Relaxed structures: amorphous Al54La25Y13Hf8 oxide

A learned potential made each cell by melting and quenching, and DFT then relaxed it at 0 K.

A cell of the glass, with its volume free (Al21Hf3La10O60Y5), relaxed in r2SCAN+rVV10:
99
Lattice="11.0434 0 0 0 11.0434 0 0 0 11.0434" pbc="T T T"
O 6.314 1.625 0.021
O 7.993 6.558 0.033
O 5.088 10.334 0.045
O 4.897 7.321 0.078
O 8.611 0.898 0.191
O 0.708 0.895 0.342
O 4.821 3.869 0.383
Al 6.897 11.015 0.406
Al 7.796 2.433 0.608
La 2.039 3.469 0.588
Hf 2.978 6.932 0.587
Al 0.566 8.31 1.071
O 3.568 1.572 1.155
O 0.804 6.572 1.408
O 3.241 5.382 1.837
O 8.11 8.204 1.776
Al 0.277 0.375 1.947
Al 7.838 6.448 1.924
Al 4.832 4.633 2.002
O 6.398 5.398 1.974
O 2.908 8.439 1.992
O 0.255 9.673 2.112
O 7.07 10.824 2.157
O 7.623 2.582 2.337
O 9.195 5.335 2.253
O 0.722 3.484 2.497
O 10.143 1.146 3.025
Al 7.611 9.344 2.96
O 1.626 0.733 3.057
O 4.639 3.527 3.339
Y 0.082 5.587 3.342
La 4.013 1.213 3.351
Hf 8.167 1.037 3.562
Al 3.274 8.253 3.691
Y 7.683 4.269 3.854
O 7.517 6.589 3.94
O 4.327 6.839 4.048
O 10.176 7.508 4.018
O 6.251 8.834 3.954
O 8.657 10.121 4.139
Hf 0.768 2.225 4.159
O 3.814 9.894 4.395
Al 5.955 7.177 4.515
La 10.932 9.563 4.527
O 6.143 0.66 4.607
O 1.84 7.763 4.608
O 2.655 2.191 4.921
O 8.24 2.464 4.923
Al 5.511 10.079 4.943
O 1.011 4.212 4.953
Al 8.942 6.839 5.024
La 3.383 4.487 5.094
O 9.443 5.164 5.221
O 6.09 4.332 5.606
O 11.005 0.967 5.705
O 5.972 6.978 6.235
Y 6.566 2.168 6.396
Al 1.873 7.711 6.371
O 8.724 7.748 6.488
O 5.546 9.642 6.601
O 0.653 8.906 6.779
La 2.89 10.82 6.87
O 8.09 0.732 6.963
O 4.525 1.456 7.002
Al 9.844 1.001 7.065
La 11.01 4.389 7.082
Al 6.032 5.307 7.108
O 1.836 6.134 7.101
O 3.297 8.445 7.055
Al 4.947 7.944 7.352
O 2.933 3.874 7.601
La 7.629 9.699 7.799
O 10.076 2.504 7.897
O 4.592 6.094 8.007
Al 8.795 6.803 7.985
Al 4.163 2.742 8.144
O 5.71 3.65 8.142
O 7.457 5.69 8.098
Al 2.95 5.507 8.34
O 10.076 10.883 8.442
O 10.251 6.003 8.51
O 5.768 8.445 8.808
O 1.923 10.563 8.825
Y 0.182 9.078 8.942
O 8.843 8.191 9.051
O 3.684 1.995 9.644
Y 10.228 1.658 9.947
La 6.308 5.246 10.144
O 2.567 5.623 10.05
O 0.278 3.55 10.243
Al 5.639 8.78 10.484
O 7.331 9.497 10.619
O 8.325 3.746 10.678
O 1.751 8.465 10.717
La 10.126 5.379 10.852
Al 8.557 8.258 10.904
La 2.759 10.665 10.94
Al 4.707 2.178 11.025
O 10.277 8.337 11.008

A cell of the glass, with its volume free (Al21Hf3La10O60Y5), relaxed in r2SCAN+rVV10:
99
Lattice="10.9511 0 0 0 10.9511 0 0 0 10.9511" pbc="T T T"
O 10.16 4.988 0.301
O 1.387 6.702 0.253
O 6.353 0.199 0.37
Hf 2.563 2.103 0.446
La 9.75 7.555 0.642
O 1.788 0.172 0.845
O 1.509 3.757 0.834
O 6.041 6.782 0.769
O 4.434 2.752 0.892
Y 6.667 8.982 1.153
La 10.22 0.266 1.283
O 7.857 2.484 1.484
Al 2.386 6.143 1.634
Al 6.956 1.018 1.771
O 3.374 7.621 1.866
O 3.764 5.067 2.01
Al 5.314 5.876 2.069
Hf 10.947 4.255 2.192
O 8.086 10.702 2.268
O 0.058 2.214 2.487
O 8.304 7.948 2.515
Al 2.184 10.928 2.546
O 2.638 1.72 2.626
O 6.338 4.505 2.734
O 9.045 4.769 2.82
O 1.127 5.841 2.835
O 3.623 10.041 2.846
Al 7.821 3.503 2.887
O 5.702 1.28 2.997
Y 4.456 3.131 3.06
O 0.668 10.361 3.232
Al 4.191 8.297 3.293
O 5.798 9.31 3.407
O 5.46 6.856 3.52
Al 1.405 2.411 3.8
Y 7.683 6.245 3.857
Al 5.014 10.854 3.889
Y 7.951 9.568 4.203
O 0.473 3.839 4.287
O 7.933 2.745 4.44
O 2.994 3.123 4.669
O 3.387 7.926 4.836
Al 0.265 10.673 4.92
O 1.208 1.231 5.142
O 3.901 0.319 5.202
O 9.488 10.834 5.22
O 6.523 0.043 5.296
La 1.698 5.629 5.35
O 7.842 7.778 5.389
Al 7.125 1.709 5.563
O 6.874 5.394 5.835
Al 2.777 1.866 5.983
La 5.402 7.263 6.031
O 0.721 9.492 6.077
O 10.45 5.518 6.168
O 5.577 2.132 6.319
La 10.099 3.25 6.274
Y 2.801 9.309 6.473
Al 5.16 0.299 6.732
O 8.283 1.636 6.895
O 1.826 3.093 6.942
Al 9.046 0.067 6.955
O 3.927 5.583 7.038
O 5.038 9.384 7.007
La 8.689 6.485 7.318
O 1.923 7.412 7.339
O 3.433 0.91 7.398
La 5.862 4.101 7.498
O 8.491 9.494 7.663
O 10.515 0.408 7.856
O 8.162 4.406 8.1
Al 2.864 6.278 8.289
O 6.078 0.168 8.418
O 6.455 7.226 8.422
La 0.039 8.933 8.411
Al 1.712 3.401 8.649
O 10.733 3.268 8.675
O 2.202 9.816 8.725
Hf 6.768 9.214 8.814
Al 2.734 0.502 8.906
O 1.61 5.157 8.883
Al 10.703 1.565 9.106
O 10.253 6.797 9.277
O 1.476 1.606 9.512
O 3.275 3.261 9.586
O 3.691 7.001 9.623
O 6.086 2.571 9.686
O 5.578 5.062 9.838
Al 5.583 0.904 9.937
Al 5.43 6.856 9.984
Al 0.445 5.661 10.09
O 3.861 0.604 10.216
La 8.439 3.518 10.165
O 5.342 8.812 10.271
O 9.577 1.476 10.393
Al 4.811 3.614 10.36
O 8.038 8.792 10.402
O 0.019 9.281 10.816
La 2.844 8.912 10.867

A cell of the glass, with its volume free (Al21Hf3La10O60Y5), relaxed in r2SCAN+rVV10:
99
Lattice="10.9469 0 0 0 10.9469 0 0 0 10.9469" pbc="T T T"
Al 2.271 9.078 0.137
Al 3.967 0.262 0.179
O 10.441 2.628 0.227
O 8.278 0.859 0.468
O 5.471 0.942 0.752
La 1.664 2.087 0.814
Y 2.764 5.523 0.774
O 0.514 9.162 0.797
O 2.447 10.667 1.022
O 6.071 8.242 1.138
O 2.975 7.802 1.182
Al 9.472 1.733 1.388
Al 5.163 4.134 1.538
O 8.86 8.027 1.496
O 3.473 3.402 1.689
O 6.958 5.083 1.678
Y 10.925 7.275 1.892
O 10.454 0.44 2.132
O 9.89 5.198 2.103
Al 0.894 10.269 2.205
O 4.56 5.693 2.413
Al 8.372 4.441 2.451
Hf 4.5 7.904 2.51
O 8.646 2.725 2.61
O 1.507 5.63 2.627
Al 7.546 8.316 2.62
O 0.716 2.847 2.833
Y 6.178 1.026 2.989
O 5.772 3.362 3.02
Al 0.271 4.504 3.068
O 7.338 10.029 3.054
O 4.444 9.852 3.183
O 1.846 0.428 3.338
Al 6.089 5.417 3.492
O 6.341 7.265 3.483
O 0.564 9.014 3.456
Al 0.745 1.611 4.088
La 3.501 3.642 4.134
O 7.877 5.095 4.085
O 8.664 8.029 4.198
Al 3.336 10.845 4.176
O 3.89 7.562 4.378
O 4.479 1.226 4.472
Y 9.02 10.274 4.46
O 10.777 4.402 4.749
O 7.37 1.26 4.815
Al 8.36 6.537 5.035
O 10.29 1.139 5.062
O 5.309 5.034 5.071
O 1.849 2.339 5.201
Al 1.106 9 5.152
La 8.832 3.008 5.267
O 2.587 9.939 5.502
Al 3.065 6.818 5.677
O 1.373 7.349 5.681
La 5.677 8.63 5.658
O 2.595 5.145 5.807
O 9.623 6.171 6.163
O 10.764 9.606 6.159
Hf 0.604 5.46 6.318
O 7.079 6.729 6.314
O 8.289 10.169 6.522
La 5.817 1.349 6.579
Al 6.182 5.178 6.574
Al 1.789 2.375 6.918
O 7.082 3.668 6.881
O 3.983 7.534 7.017
O 5.015 10.299 7.055
O 3.545 2.163 7.249
Hf 10.041 0.296 7.302
O 0.855 3.78 7.505
O 1.017 0.937 7.588
O 9.037 2.061 7.621
La 9.29 8.076 7.612
O 5.257 5.243 8.038
La 2.884 10.419 7.967
O 0.341 6.441 8.157
Al 7.796 3.043 8.425
Al 4.417 6.711 8.5
O 9.931 10.128 8.889
O 6.557 1.979 9.132
La 3.931 3.481 9.172
O 8.352 4.35 9.411
O 3.012 6.205 9.389
Al 1.449 7.033 9.358
O 5.628 7.563 9.398
O 1.837 8.735 9.392
La 10.731 4.384 9.661
O 8.659 7.681 9.705
O 3.266 1.281 9.922
O 6.919 10.089 10.048
O 1.949 3.875 10.381
O 4.101 9.632 10.392
Al 6.808 0.839 10.488
La 7.152 6.073 10.461
Al 5.71 8.922 10.464
O 5.036 4.67 10.831
Y 9.102 9.581 10.831
O 0.751 6.407 10.873

A cell of the glass, with its volume free (Al22Hf4La9O62Y5), relaxed in r2SCAN+rVV10:
102
Lattice="10.9282 0 0 0 10.9282 0 0 0 10.9282" pbc="T T T"
O 10.076 1.809 0.062
O 1.595 3.545 0.082
O 10.086 7.951 0.202
Al 2.383 5.046 0.306
O 0.598 10.323 0.393
O 1.451 6.528 0.453
O 4.197 7.076 0.492
O 7.328 6.308 0.695
O 3.714 2.357 1.1
O 7.565 9.252 1.166
Al 5.322 1.728 1.259
La 5.158 9.215 1.306
O 2.775 9.051 1.429
O 8.298 1.365 1.633
O 6.347 3.046 1.773
La 5.525 5.268 1.776
Al 2.841 7.158 1.813
Al 10.192 1.628 1.932
O 3.13 5.201 1.887
La 9.433 6.341 1.864
O 0.99 1.494 2.126
O 5.587 0.435 2.533
Al 7.804 2.825 2.773
O 9.635 3.042 2.931
O 4.37 7.516 2.886
Y 8.025 10.469 2.922
O 7.717 4.732 3.091
O 1.573 7.326 3.091
La 1.148 9.932 3.085
La 2.495 2.776 3.195
O 9.956 0.347 3.381
O 9.502 8.285 3.378
O 0.75 4.599 3.886
O 2.738 0.569 3.989
Al 5.621 1.263 4.144
O 7.338 1.745 4.184
O 4.668 2.695 4.337
Al 1.496 6.118 4.331
Al 10.439 3.517 4.447
Al 3.83 7.601 4.551
Al 7.804 4.967 4.79
O 7.571 9.463 4.799
O 3.172 6.004 4.99
Al 8.817 8.21 4.985
Al 10.285 0.563 5.127
O 2.867 8.981 5.053
O 5.149 10.824 5.243
O 0.152 2.129 5.319
O 8.132 6.602 5.318
O 5.352 7.937 5.323
O 0.507 10.244 5.405
Al 3.34 10.654 5.354
O 9.211 4.185 5.523
O 6.391 4.338 5.617
Al 6.11 9.434 5.703
O 0.745 6.568 5.869
Al 4.697 3.362 6.029
O 2.854 3.304 6.151
O 9.026 0.509 6.354
O 9.471 8.473 6.648
La 5.968 6.325 6.808
La 7.78 2.487 6.923
O 2.909 0.128 7.021
O 5.566 2.119 6.982
Y 2.315 5.311 7.119
Y 9.892 6.033 7.076
La 1.265 8.809 7.057
Y 1.546 1.96 7.17
O 6.488 9.296 7.397
O 4.565 4.591 7.466
O 3.322 7.269 7.56
O 0.461 4.067 7.744
Hf 8.87 10.072 7.887
O 7.992 5.517 8.041
O 10.774 10.39 8.401
O 7.526 0.66 8.523
La 4.833 0.541 8.608
O 0.302 6.882 8.592
Al 6.414 8.513 8.962
O 5.814 6.871 9.057
O 3.602 2.564 9.174
Al 4.445 4.089 9.154
O 8.096 8.536 9.277
O 1.095 1.595 9.371
O 8.281 3.127 9.412
Hf 3.816 7.387 9.484
O 3.206 5.323 9.629
O 2.048 8.568 9.72
Y 10.712 3.572 9.802
O 5.004 9.182 9.77
Al 10.857 0.368 10.041
Hf 7.631 5.142 9.953
O 5.803 4.304 10.227
Al 0.583 7.497 10.191
O 9.115 10.617 10.206
Hf 7.982 1.403 10.43
O 3.189 0.281 10.475
Al 2.581 2.016 10.588
O 6.034 0.997 10.762
O 9.502 5.073 10.802
Al 8.746 9.003 10.837
Al 2.201 9.878 10.921

A cell of the glass, with its volume free (Al21Hf3La10O60Y5), relaxed in r2SCAN+rVV10:
99
Lattice="10.8341 0 0 0 10.8341 0 0 0 10.8341" pbc="T T T"
Al 4.828 8.238 0.003
O 6.134 1.608 0.31
O 3.4 7.231 0.333
O 2.829 1.949 0.447
O 1.848 10.113 0.606
O 8.948 3.464 0.785
Al 1.386 2.818 0.908
Y 10.522 5.33 0.89
Al 9.543 1.79 0.97
Hf 0.588 8.705 0.996
O 8.5 6.72 1.068
O 6 7.942 1.279
Y 8.129 8.925 1.614
Hf 7.59 4.884 1.733
O 8.44 0.768 1.944
O 0.252 1.788 1.872
O 1.444 4.287 1.879
O 4.301 4.513 1.868
Al 6.829 1.551 1.982
O 0.824 6.973 2.001
Y 2.867 6.086 2.291
La 3.217 0.395 2.379
O 6.903 3.191 2.598
O 10.166 9.197 2.598
O 9.364 5.014 2.935
O 5.554 0.875 2.977
Al 5.905 7.399 2.964
O 6.559 5.798 3.215
O 2.084 9.332 3.434
O 4.25 7.529 3.465
O 7.034 8.637 3.593
O 2.998 2.278 3.833
La 5.044 3.74 3.922
La 9.892 0.309 4.049
La 1.02 3.512 4.187
O 1.907 5.736 4.341
La 0.082 7.502 4.262
Al 3.457 8.82 4.402
O 7.633 1.063 4.531
Al 8.757 4.647 4.537
Al 5.897 0.443 4.733
O 4.357 10.311 4.712
O 9.487 3.015 4.809
Al 7.529 8.79 5.241
O 0.752 1.353 5.383
O 9.233 8.984 5.422
O 7.278 4.037 5.463
O 9.335 5.997 5.455
Al 7.999 2.407 5.564
O 5.348 1.769 5.917
O 4.915 5.056 6.042
O 3.319 8.177 6.007
O 6.74 10.164 6.047
La 2.994 1.311 6.207
O 0.737 8.522 6.219
O 6.989 7.542 6.306
O 2.178 3.592 6.511
La 2.853 5.894 6.504
O 9.608 0.322 6.628
Al 8.439 6.666 6.782
Al 6.336 4.653 6.926
Al 10.798 1.55 6.996
O 7.661 1.909 7.216
Al 10.141 9.245 7.212
Al 7.836 0.138 7.287
Al 2.006 8.888 7.397
La 5.114 8.85 7.488
O 10.242 3.112 7.634
O 3.192 10.214 7.629
Al 5.667 1.883 7.729
O 7.593 5.523 7.82
O 0.794 5.569 7.821
O 9.548 7.519 7.86
O 1.346 1.571 8.12
O 6.036 3.534 8.268
O 8.614 9.752 8.279
O 6.278 0.301 8.449
Hf 1.28 3.684 8.403
O 2.833 7.615 8.378
O 0.676 9.646 8.41
O 4.089 1.821 8.612
Al 10.623 6.537 8.831
La 8.502 3.395 9.204
O 2.878 4.905 9.36
O 5.637 7.655 9.371
Y 2.499 0.295 9.548
O 9.498 5.514 9.697
Al 2.522 6.614 9.759
Y 7.557 6.733 9.861
Al 8.956 10.285 9.899
Al 6 0.114 10.212
O 9.384 1.131 10.159
O 0.818 6.994 10.232
O 0.567 3.483 10.328
La 4.623 3.575 10.464
O 4.538 9.986 10.501
O 6.75 4.904 10.715
O 7.368 9.954 10.673
O 9.763 9.041 10.807

A cell of the glass, with its volume free (Al21Hf3La10O60Y5), relaxed in r2SCAN+rVV10:
99
Lattice="10.8097 0 0 0 10.8097 0 0 0 10.8097" pbc="T T T"
O 8.149 1.472 0.016
La 9.879 6.469 0.146
Al 2.631 1.416 0.215
Al 7.906 3.168 0.438
O 6.173 3.49 0.362
O 5.72 0.704 0.536
O 7.52 7.26 0.466
La 10.412 10.597 0.522
O 3.876 9.024 0.827
La 5.145 6.815 0.873
Al 4.962 2.277 1.071
O 8.059 9.825 1.076
O 2.853 6.356 1.427
Al 4.638 10.45 1.44
O 3.51 0.969 1.665
O 10.264 8.128 1.712
O 2.31 3.54 1.754
La 0.035 3.083 2.046
O 7.938 3.302 2.218
O 4.979 5.058 2.307
O 1.118 10.419 2.309
Y 7.527 0.823 2.362
O 9.734 1.145 2.388
La 1.706 8.249 2.465
Al 6.298 3.925 2.651
O 5.497 2.348 2.751
Y 8.318 8.192 2.777
Hf 2.938 5.013 2.932
O 5.577 10.479 2.89
O 0.702 5.289 3.027
O 6.028 7.804 3.201
O 8.735 6.117 3.357
O 8.432 10.304 3.893
O 1.139 2.076 4.015
Al 5.243 9.189 3.991
Y 10.694 0.069 4.119
La 3.424 1.236 4.1
O 3.489 9.291 4.067
Al 10.185 5.581 4.153
O 6.476 4.338 4.355
O 3.705 3.744 4.577
O 2.898 6.258 4.599
O 0.615 8.679 4.586
O 9.737 3.797 4.653
Al 8.03 3.964 5.161
Al 0.382 2.964 5.332
La 6.45 6.723 5.307
O 8.431 8.085 5.351
O 6.225 9.595 5.417
Al 5.315 3.355 5.53
Al 8.014 9.871 5.581
O 10.578 6.346 5.694
Al 10.205 8.15 5.84
O 4.719 1.704 5.924
Al 3.039 4.934 5.883
Y 2.487 8.32 5.873
O 7.099 2.782 6.064
O 1.384 4.178 6.077
O 9.813 9.925 6.139
O 10.778 1.501 6.206
O 8.051 5.316 6.218
O 4.599 7.853 6.379
O 4.801 4.757 6.664
O 2.838 10.425 6.685
O 7.88 0.349 6.907
Al 9.696 0.513 7.296
O 2.585 6.137 7.263
La 5.083 10.342 7.34
O 0.42 7.979 7.39
Al 7.52 2.037 7.588
Hf 0.539 5.695 7.563
Al 7.759 5.444 7.912
La 1.803 1.497 7.957
O 6.486 6.606 8.044
Hf 4.463 6.703 8.043
O 9.189 2.073 8.194
O 3.113 3.244 8.314
O 0.444 3.81 8.505
O 9.394 5.537 8.511
O 7.477 3.824 8.6
O 10.728 10.649 8.591
O 6.18 1.491 8.657
Al 0.141 8.903 8.859
Y 5.14 3.519 8.989
Al 9.54 3.669 8.951
O 3.961 8.393 8.955
O 6.784 9.743 9.436
O 0.882 6.267 9.534
O 4.374 5.519 9.73
O 9.434 8.516 9.714
O 3.055 0.215 9.768
Al 6.854 0.573 10.027
Al 2.987 9.292 10.081
La 2.222 4.501 10.23
O 1.289 8.951 10.224
Al 7.838 8.786 10.437
O 3.829 2.676 10.629
O 9.395 3.961 10.738
O 0.975 1.859 10.807
